Relaxed structures from a DFT study of the etch step (*CH2)2(*O)SiF + HF(g) + H2O(g) → (*CH2)(*O)SiF2 + *CH3 + H2O(g) (HF breaking the Si-C back bond, with H2O as the proton's relay; CH2 in place of two of the site's O neighbours) on α-cristobalite SiO2(101) with 4.9 single silanols per nm²

They can include metastable forms and reference structures, such as a clean host or a free molecule. Learned potentials proposed many of the starting structures, and made any amorphous part.

A slab (C2F2H22O62Si32), relaxed in r2SCAN+rVV10 with the first 40 atoms held:
120
Lattice="12.8567 0 0 -2.0524 12.6918 0 0 0 25" pbc="T T F"
H 7.08 2.814 6
H 3.353 5.987 6
H -0.375 9.16 6
H 8.755 12.333 6
H 1.73 0.184 6.474
H 10.859 3.357 6.474
H 7.132 6.53 6.474
H 3.405 9.703 6.474
O 5.86 1.102 7.332
O 2.133 4.275 7.332
O 11.262 7.448 7.332
O 7.535 10.621 7.332
Si 6.589 2.542 7.355
Si 2.862 5.715 7.355
Si -0.866 8.888 7.355
Si 8.264 12.061 7.355
Si 2.254 0.295 7.843
O 9.267 0.518 7.774
Si 11.383 3.467 7.843
O 5.539 3.691 7.774
Si 7.656 6.64 7.843
O 1.812 6.864 7.774
Si 3.929 9.813 7.843
O 10.941 10.037 7.774
O 0 2.816 7.898
O 9.129 5.989 7.898
O 5.402 9.162 7.898
O 1.675 12.335 7.898
Si 5.232 0.017 8.345
O 2.383 1.84 8.29
Si 1.505 3.19 8.345
O 11.512 5.013 8.29
Si 10.634 6.363 8.345
O 7.785 8.186 8.29
Si 6.907 9.536 8.345
O 4.058 11.358 8.29
O 7.806 2.577 8.414
O 4.078 5.75 8.414
O 0.351 8.923 8.414
O 9.481 12.096 8.414
Si 1.648 8.067 8.85
Si 10.777 11.239 8.849
Si 9.099 1.713 8.863
O 10.406 2.669 8.865
Si 5.378 4.89 8.852
O 6.679 5.849 8.865
O 2.957 9.014 8.867
O -0.774 12.19 8.864
O 5.261 0.635 9.835
O 1.578 3.913 9.785
O 10.67 7.009 9.822
O 6.922 10.142 9.838
O 5.199 4.302 10.349
O 10.547 10.672 10.342
O 8.884 1.148 10.37
O 1.429 7.512 10.356
O 0.319 2.148 11.165
Si 0.952 3.63 11.233
O 9.193 5.363 11.223
Si 4.552 0.422 11.274
Si 10.004 6.764 11.264
O 5.54 8.459 11.328
Si 6.284 9.899 11.295
O 1.737 11.676 11.25
O 3.464 1.63 11.484
O -0.143 4.767 11.581
O 9.012 7.982 11.618
O 5.249 11.086 11.631
O 11.055 0.807 11.827
Si 9.532 1.347 11.856
Si 5.683 4.468 11.885
Si 1.922 7.705 11.882
Si 11.092 10.848 11.855
O -0.318 10.154 11.998
O 7.173 3.88 12.112
O 3.389 7.06 12.083
O 9.599 2.94 12.194
O -1.554 12.406 12.244
Si 12.564 1.121 12.257
Si 8.721 4.283 12.341
O 5.757 6.025 12.3
O 2.04 9.25 12.334
H 6.258 1.588 12.437
O 2.099 3.721 12.37
O 11.169 6.747 12.39
Si 4.931 7.404 12.391
O 7.458 9.952 12.407
Si 1.187 10.634 12.363
C 5.785 0.615 12.617
Si 3.328 2.712 12.685
Si -0.373 5.876 12.739
O 4.666 3.622 12.821
Si 8.784 9.099 12.771
O 10.04 10.117 12.845
O 0.904 6.88 12.855
Si 5.109 12.13 12.878
C 8.701 0.391 13.201
H 5.277 0.701 13.583
H 7.41 12.405 13.597
O -0.197 1.825 13.729
O 8.925 4.941 13.82
O 1.308 11.416 13.774
O 4.985 7.997 13.91
H 8.459 1.092 14.01
H 3.119 0.99 14.117
H 0.677 1.776 14.143
O 2.929 1.938 14.065
H -0.395 4.226 14.248
H 9.825 4.908 14.171
O -0.69 5.14 14.155
O 8.463 8.389 14.195
F 4.792 11.237 14.165
H 8.792 7.498 14.344
H 5.828 8.289 14.274
H 1.348 10.872 14.595
H 2.019 7.214 14.718
H 3.426 7.858 14.89
O 2.559 7.741 15.321
H 1.904 8.997 15.634
F 1.428 9.843 15.838

A slab (C2F2H22O62Si32), relaxed in r2SCAN+rVV10 with the first 40 atoms held:
120
Lattice="12.8567 0 0 -2.0524 12.6918 0 0 0 25" pbc="T T F"
H 7.08 2.814 6
H 3.353 5.987 6
H -0.375 9.16 6
H 8.755 12.333 6
H 1.73 0.184 6.474
H 10.859 3.357 6.474
H 7.132 6.53 6.474
H 3.405 9.703 6.474
O 5.86 1.102 7.332
O 2.133 4.275 7.332
O 11.262 7.448 7.332
O 7.535 10.621 7.332
Si 6.589 2.542 7.355
Si 2.862 5.715 7.355
Si -0.866 8.888 7.355
Si 8.264 12.061 7.355
Si 2.254 0.295 7.843
O 9.267 0.518 7.774
Si 11.383 3.467 7.843
O 5.539 3.691 7.774
Si 7.656 6.64 7.843
O 1.812 6.864 7.774
Si 3.929 9.813 7.843
O 10.941 10.037 7.774
O 0 2.816 7.898
O 9.129 5.989 7.898
O 5.402 9.162 7.898
O 1.675 12.335 7.898
Si 5.232 0.017 8.345
O 2.383 1.84 8.29
Si 1.505 3.19 8.345
O 11.512 5.013 8.29
Si 10.634 6.363 8.345
O 7.785 8.186 8.29
Si 6.907 9.536 8.345
O 4.058 11.358 8.29
O 7.806 2.577 8.414
O 4.078 5.75 8.414
O 0.351 8.923 8.414
O 9.481 12.096 8.414
Si 10.773 11.24 8.841
Si 9.102 1.713 8.862
O 10.407 2.67 8.865
Si 5.378 4.891 8.853
O 6.679 5.848 8.863
Si 1.65 8.065 8.854
O 2.953 9.021 8.865
O -0.772 12.184 8.867
O 5.24 0.616 9.848
O 1.566 3.907 9.787
O 10.675 7.016 9.818
O 6.926 10.154 9.834
O 5.211 4.296 10.348
O 10.499 10.673 10.327
O 8.914 1.133 10.367
O 1.458 7.512 10.361
O 0.364 2.106 11.179
Si 0.958 3.608 11.241
O 9.212 5.344 11.202
Si 4.554 0.418 11.303
Si 10.013 6.749 11.258
O 5.553 8.443 11.289
Si 6.293 9.88 11.288
O 1.731 11.67 11.308
O 3.481 1.628 11.544
O -0.16 4.714 11.608
O 9.009 7.956 11.62
O 5.258 11.067 11.646
O 11.094 0.778 11.844
Si 9.574 1.337 11.847
Si 11.08 10.807 11.822
Si 5.72 4.473 11.877
Si 1.953 7.665 11.896
O -0.335 10.086 11.881
O 7.203 3.858 12.092
O 3.43 7.054 12.082
O 9.641 2.929 12.175
Si 12.609 1.079 12.27
Si 8.751 4.265 12.325
O 5.807 6.026 12.284
Si 1.145 10.555 12.321
O -1.513 12.351 12.25
O 2.115 3.718 12.362
O 11.176 6.734 12.382
Si 4.972 7.405 12.4
O 2.045 9.222 12.351
O 7.471 9.94 12.398
H 6.22 1.573 12.55
C 5.782 0.573 12.656
Si 3.358 2.746 12.725
Si -0.369 5.859 12.741
O 4.708 3.635 12.827
O 0.914 6.838 12.823
Si 8.784 9.075 12.768
O 10.054 10.082 12.84
Si 5.146 12.129 12.873
C 8.728 0.397 13.193
H 5.246 0.598 13.613
H 7.431 12.412 13.604
O -0.128 1.75 13.751
O 8.959 4.92 13.803
O 1.129 11.184 13.84
O 5.088 8.031 13.886
H 0.653 12.019 13.925
H 8.477 1.105 13.991
H 0.765 1.774 14.126
O 2.94 2.025 14.117
H 9.865 4.894 14.143
O -0.735 5.161 14.166
H 5.967 8.206 14.24
O 8.46 8.377 14.197
F 4.881 11.236 14.193
H -0.311 4.323 14.372
H 8.806 7.494 14.36
H 3.592 1.759 14.801
H 2.179 11.09 15.318
H 3.661 11.161 15.689
F 4.642 1.11 15.872
H 4.729 0.109 15.98
O 2.784 11.396 16.021

A slab (C2F2H22O62Si32), relaxed in r2SCAN+rVV10 with the first 40 atoms held:
120
Lattice="12.8567 0 0 -2.0524 12.6918 0 0 0 25" pbc="T T F"
H 7.08 2.814 6
H 3.353 5.987 6
H -0.375 9.16 6
H 8.755 12.333 6
H 1.73 0.184 6.474
H 10.859 3.357 6.474
H 7.132 6.53 6.474
H 3.405 9.703 6.474
O 5.86 1.102 7.332
O 2.133 4.275 7.332
O 11.262 7.448 7.332
O 7.535 10.621 7.332
Si 6.589 2.542 7.355
Si 2.862 5.715 7.355
Si -0.866 8.888 7.355
Si 8.264 12.061 7.355
Si 2.254 0.295 7.843
O 9.267 0.518 7.774
Si 11.383 3.467 7.843
O 5.539 3.691 7.774
Si 7.656 6.64 7.843
O 1.812 6.864 7.774
Si 3.929 9.813 7.843
O 10.941 10.037 7.774
O 0 2.816 7.898
O 9.129 5.989 7.898
O 5.402 9.162 7.898
O 1.675 12.335 7.898
Si 5.232 0.017 8.345
O 2.383 1.84 8.29
Si 1.505 3.19 8.345
O 11.512 5.013 8.29
Si 10.634 6.363 8.345
O 7.785 8.186 8.29
Si 6.907 9.536 8.345
O 4.058 11.358 8.29
O 7.806 2.577 8.414
O 4.078 5.75 8.414
O 0.351 8.923 8.414
O 9.481 12.096 8.414
Si 5.376 4.89 8.85
Si 10.775 11.242 8.84
Si 9.102 1.712 8.862
O 10.406 2.67 8.864
O 6.678 5.847 8.866
Si 1.65 8.066 8.852
O 2.954 9.02 8.866
O -0.771 12.185 8.866
O 5.252 0.623 9.845
O 1.584 3.918 9.779
O 10.655 7.005 9.826
O 6.927 10.145 9.837
O 5.188 4.288 10.34
O 10.513 10.682 10.329
O 8.919 1.122 10.364
O 1.456 7.514 10.36
O 0.38 2.107 11.144
Si 0.974 3.606 11.228
Si 4.586 0.409 11.305
O 9.215 5.363 11.268
Si 10.028 6.761 11.292
O 5.589 8.439 11.331
Si 6.331 9.878 11.308
O 1.802 11.642 11.31
O 3.486 1.593 11.555
O -0.146 4.706 11.598
O 9.047 7.982 11.671
O 5.284 11.055 11.67
O 11.117 0.775 11.82
Si 9.595 1.333 11.837
O -0.293 10.102 11.85
Si -1.734 10.827 11.812
Si 5.72 4.437 11.861
Si 1.962 7.646 11.891
O 7.201 3.811 12.03
O 3.444 7.026 12.054
Si 12.629 1.088 12.243
O 9.654 2.925 12.152
O -1.469 12.374 12.235
Si 8.734 4.241 12.336
O 5.806 5.987 12.291
Si 1.184 10.543 12.319
O 2.13 3.701 12.351
O 11.217 6.73 12.384
Si 4.986 7.373 12.383
O 2.067 9.197 12.371
O 7.518 9.95 12.399
H 6.283 1.579 12.489
C 5.828 0.593 12.642
Si 3.362 2.721 12.724
Si -0.346 5.836 12.748
O 4.716 3.606 12.825
O 0.945 6.812 12.83
Si 8.847 9.119 12.812
O 10.116 10.121 12.851
Si 5.178 12.134 12.879
C 8.766 0.39 13.195
H 5.306 0.665 13.604
H 7.471 12.401 13.594
O -0.119 1.784 13.717
O 1.151 11.183 13.834
O 8.818 4.806 13.851
O 5.204 8.035 13.854
H 0.651 12.006 13.905
H 8.529 1.1 13.997
H 0.766 1.794 14.11
O 2.941 2.01 14.119
H -0.423 4.184 14.245
H 9.687 5.032 14.203
O -0.667 5.113 14.167
F 4.885 11.262 14.21
O 8.696 8.503 14.296
H 7.855 8.088 14.505
H 4.781 7.621 14.608
H 3.59 1.784 14.822
H 2.191 11.181 15.312
H 3.679 11.29 15.645
F 4.641 1.208 15.923
H 4.731 0.208 16.008
O 2.804 11.487 16.01

A slab (C2F2H22O62Si32), relaxed in r2SCAN+rVV10 with the first 40 atoms held:
120
Lattice="12.8567 0 0 -2.0524 12.6918 0 0 0 25" pbc="T T F"
H 7.08 2.814 6
H 3.353 5.987 6
H -0.375 9.16 6
H 8.755 12.333 6
H 1.73 0.184 6.474
H 10.859 3.357 6.474
H 7.132 6.53 6.474
H 3.405 9.703 6.474
O 5.86 1.102 7.332
O 2.133 4.275 7.332
O 11.262 7.448 7.332
O 7.535 10.621 7.332
Si 6.589 2.542 7.355
Si 2.862 5.715 7.355
Si -0.866 8.888 7.355
Si 8.264 12.061 7.355
Si 2.254 0.295 7.843
O 9.267 0.518 7.774
Si 11.383 3.467 7.843
O 5.539 3.691 7.774
Si 7.656 6.64 7.843
O 1.812 6.864 7.774
Si 3.929 9.813 7.843
O 10.941 10.037 7.774
O 0 2.816 7.898
O 9.129 5.989 7.898
O 5.402 9.162 7.898
O 1.675 12.335 7.898
Si 5.232 0.017 8.345
O 2.383 1.84 8.29
Si 1.505 3.19 8.345
O 11.512 5.013 8.29
Si 10.634 6.363 8.345
O 7.785 8.186 8.29
Si 6.907 9.536 8.345
O 4.058 11.358 8.29
O 7.806 2.577 8.414
O 4.078 5.75 8.414
O 0.351 8.923 8.414
O 9.481 12.096 8.414
Si 1.644 8.063 8.847
Si 10.782 11.24 8.845
Si 9.1 1.714 8.866
O 10.408 2.668 8.866
Si 5.377 4.894 8.856
O 6.681 5.847 8.863
O 2.953 9.013 8.867
O -0.774 12.194 8.864
O 5.245 0.637 9.835
O 1.576 3.918 9.781
O 10.687 7.013 9.816
O 6.92 10.112 9.857
O 1.372 7.487 10.328
O 10.588 10.669 10.344
O 8.894 1.154 10.379
O 5.205 4.33 10.364
O 0.33 2.145 11.157
Si 0.946 3.635 11.227
O 9.215 5.345 11.201
Si 4.557 0.424 11.284
Si 10.021 6.747 11.25
Si 6.297 9.856 11.325
O 1.767 11.665 11.286
O 5.54 8.435 11.372
O 3.454 1.612 11.519
O -0.168 4.744 11.586
O 9.016 7.965 11.586
O 5.284 11.066 11.67
O 11.068 0.813 11.843
Si 1.937 7.626 11.836
Si 9.541 1.348 11.868
Si 5.684 4.499 11.905
O 3.396 6.956 11.894
Si -1.723 10.862 11.853
O -0.281 10.174 12.047
O 7.175 3.897 12.114
O 9.588 2.936 12.228
O -1.527 12.418 12.243
Si 12.58 1.129 12.257
H 6.312 1.602 12.337
Si 8.724 4.293 12.339
O 2.093 9.184 12.259
O 2.096 3.729 12.361
O 5.758 6.035 12.377
O 11.172 6.749 12.383
Si 4.863 7.39 12.425
O 7.484 9.896 12.438
Si 1.258 10.56 12.357
C 5.827 0.651 12.584
Si 3.327 2.732 12.688
Si -0.374 5.871 12.738
Si 8.845 9.08 12.739
O 4.673 3.618 12.82
O 0.911 6.847 12.822
O 10.063 10.137 12.829
Si 5.121 12.138 12.881
C 8.725 0.373 13.215
H 5.354 0.806 13.56
H 7.435 12.369 13.58
O -0.168 1.822 13.733
O 8.929 4.995 13.8
O 1.435 11.227 13.839
O 4.672 7.985 13.889
H 8.509 1.067 14.036
H 0.728 1.827 14.105
O 2.904 1.999 14.09
H 9.837 4.992 14.136
O -0.738 5.143 14.149
H 3.183 1.086 14.222
H 8.631 7.378 14.196
O 8.765 8.334 14.193
F 4.714 11.299 14.183
H -0.39 4.255 14.284
H 2.063 10.797 14.426
H 5.279 8.395 14.528
H 8.609 9.193 15.727
F 5.85 9.101 15.948
H 6.758 9.353 16.203
O 8.2 9.617 16.507
H 8.465 10.54 16.49

A slab (C2F2H20O61Si32), relaxed in r2SCAN+rVV10 with the first 40 atoms held:
117
Lattice="12.8567 0 0 -2.0524 12.6918 0 0 0 25" pbc="T T F"
H 7.08 2.814 6
H 3.353 5.987 6
H -0.375 9.16 6
H 8.755 12.333 6
H 1.73 0.184 6.474
H 10.859 3.357 6.474
H 7.132 6.53 6.474
H 3.405 9.703 6.474
O 5.86 1.102 7.332
O 2.133 4.275 7.332
O 11.262 7.448 7.332
O 7.535 10.621 7.332
Si 6.589 2.542 7.355
Si 2.862 5.715 7.355
Si -0.866 8.888 7.355
Si 8.264 12.061 7.355
Si 2.254 0.295 7.843
O 9.267 0.518 7.774
Si 11.383 3.467 7.843
O 5.539 3.691 7.774
Si 7.656 6.64 7.843
O 1.812 6.864 7.774
Si 3.929 9.813 7.843
O 10.941 10.037 7.774
O 0 2.816 7.898
O 9.129 5.989 7.898
O 5.402 9.162 7.898
O 1.675 12.335 7.898
Si 5.232 0.017 8.345
O 2.383 1.84 8.29
Si 1.505 3.19 8.345
O 11.512 5.013 8.29
Si 10.634 6.363 8.345
O 7.785 8.186 8.29
Si 6.907 9.536 8.345
O 4.058 11.358 8.29
O 7.806 2.577 8.414
O 4.078 5.75 8.414
O 0.351 8.923 8.414
O 9.481 12.096 8.414
O 10.41 2.656 8.849
Si 10.773 11.242 8.846
Si 9.098 1.711 8.866
Si 5.375 4.889 8.854
O 6.678 5.843 8.861
Si 1.648 8.062 8.853
O 2.955 9.016 8.869
O -0.769 12.181 8.865
O 1.647 3.956 9.757
O 10.699 7.028 9.811
O 6.869 10.138 9.848
O 5.277 0.576 9.863
O 5.189 4.289 10.35
O 10.484 10.727 10.346
O 8.912 1.172 10.393
O 1.445 7.482 10.351
O 0.494 2.13 11.094
Si 1.073 3.627 11.212
O 1.786 11.532 11.248
Si 4.605 0.274 11.304
O 8.983 5.681 11.259
Si 10.042 6.898 11.272
O 5.764 8.2 11.26
Si 6.32 9.724 11.304
O 3.517 1.454 11.579
O -0.075 4.684 11.592
O 9.244 8.239 11.626
O 11.148 0.932 11.732
O 9.834 3.274 11.687
Si 9.693 1.65 11.756
O 5.094 10.687 11.765
Si 11.072 10.92 11.836
Si 5.745 4.347 11.87
Si 1.934 7.62 11.886
O -0.388 10.121 11.888
O 7.264 3.806 11.971
O 3.444 7.067 12.042
H 6.698 0.951 12.23
Si 12.659 1.174 12.193
Si 8.766 4.382 12.193
O -1.462 12.461 12.204
O 2.257 3.69 12.316
Si 1.102 10.531 12.326
O 5.722 5.857 12.429
O 11.209 6.668 12.365
Si 5.006 7.295 12.373
O 1.941 9.156 12.377
O 7.472 9.948 12.401
C 5.904 0.318 12.638
Si 3.407 2.617 12.699
Si -0.347 5.793 12.739
O 4.814 3.404 12.809
O 0.948 6.762 12.84
Si 8.861 9.246 12.831
O 10.035 10.35 12.929
Si 4.603 11.414 13.109
C 9.047 1.277 13.429
H 5.531 0.831 13.531
H 9.132 0.228 13.685
H 8.057 1.647 13.68
O -0.125 1.912 13.655
O 8.943 4.723 13.766
O 5.248 8.078 13.782
O 1.026 11.315 13.766
F 3.552 10.528 13.919
H 3.021 0.947 14.12
H 9.756 1.812 14.071
H 0.738 1.868 14.091
O 2.955 1.911 14.105
O -0.69 5.044 14.141
H 9.824 4.965 14.079
H -0.478 4.102 14.173
F 5.748 11.476 14.195
O 8.723 8.521 14.266
H 1.672 11.015 14.41
H 4.585 8.024 14.472
H 7.86 8.161 14.489
